Relaxed point defects in CdZnTe2 (P-4m2)

Each is one defect in a periodic cell, named by the atoms that it adds and removes. Nearby atoms may have rearranged, and its site needn't be the most stable one. Unless it was free, the lattice is the bulk crystal's, which may come from another functional.

One interstitial S atom (Cd16STe32Zn16), relaxed in r2SCAN+rVV10 with the lattice free:
65
Lattice="-0.0581 0 -12.7918 8.8988 -8.8387 -6.3551 -17.7976 -0.0004 12.7104" pbc="T T T"
Zn 6.445 -6.658 -15.743
Cd -0.027 -4.403 -12.729
Cd 4.374 -4.414 -12.735
Te 4.382 -6.658 -11.052
Te -0.046 -6.658 -11.048
Te -0.026 -2.181 -11.004
Zn -2.267 -6.658 -9.586
Zn 2.172 -6.658 -9.578
Zn 6.61 -6.658 -9.6
Zn -2.277 -2.234 -9.587
Te -2.296 -4.446 -8.118
Te 2.181 -4.439 -8.115
Te -2.265 -0.058 -8.049
Cd -4.555 -8.772 -6.4
Cd -4.557 -4.545 -6.4
Cd -0.059 -4.447 -6.418
Cd 4.412 -4.449 -6.395
Cd -8.927 -0.076 -6.374
Cd -4.526 -0.064 -6.38
Cd -0.009 -0.029 -6.358
Te -9.799 -6.659 -5.16
S -7.365 -6.654 -5.098
Te 0.091 -6.657 -4.679
Te -4.513 -2.308 -4.705
Te -0.006 -2.262 -4.659
Te -4.146 -6.658 -4.602
Te 4.411 -6.658 -4.633
Te -8.925 -2.299 -4.649
Zn -2.28 -2.312 -3.278
Zn -6.681 -2.282 -3.193
Zn -11.176 -2.244 -3.232
Zn 2.233 -2.243 -3.196
Zn -6.375 -6.659 -3.085
Zn -2 -6.658 -3.105
Zn 2.227 -6.658 -3.146
Te -2.343 -0.089 -1.863
Te -11.194 -0.031 -1.763
Te -6.718 -0.039 -1.761
Te -6.652 -4.452 -1.675
Te -11.163 -4.419 -1.694
Te -2.18 -4.433 -1.681
Te 2.232 -4.437 -1.693
Cd -0.109 -0.189 -0.166
Cd -8.958 -0.03 -0.062
Cd -8.908 -4.447 -0.003
Cd -4.42 -4.442 0.025
Cd -4.486 -0.027 -0.041
Te -13.412 -2.17 1.65
Te -8.928 -6.658 1.714
Te -4.441 -6.658 1.747
Te -8.905 -2.215 1.696
Te -4.425 -2.209 1.727
Zn -11.179 -2.165 3.077
Zn -6.699 -6.658 3.164
Zn -15.58 -2.196 3.162
Zn -6.666 -2.233 3.159
Te -11.242 -4.389 4.493
Te -6.688 -4.441 4.621
Te -15.552 -0.026 4.68
Te -11.078 -0.044 4.674
Te -6.667 -0.039 4.662
Cd -9.008 -4.289 6.188
Cd -13.319 -0.035 6.379
Te -13.325 -2.267 8.082
Te -15.588 -0.035 10.977
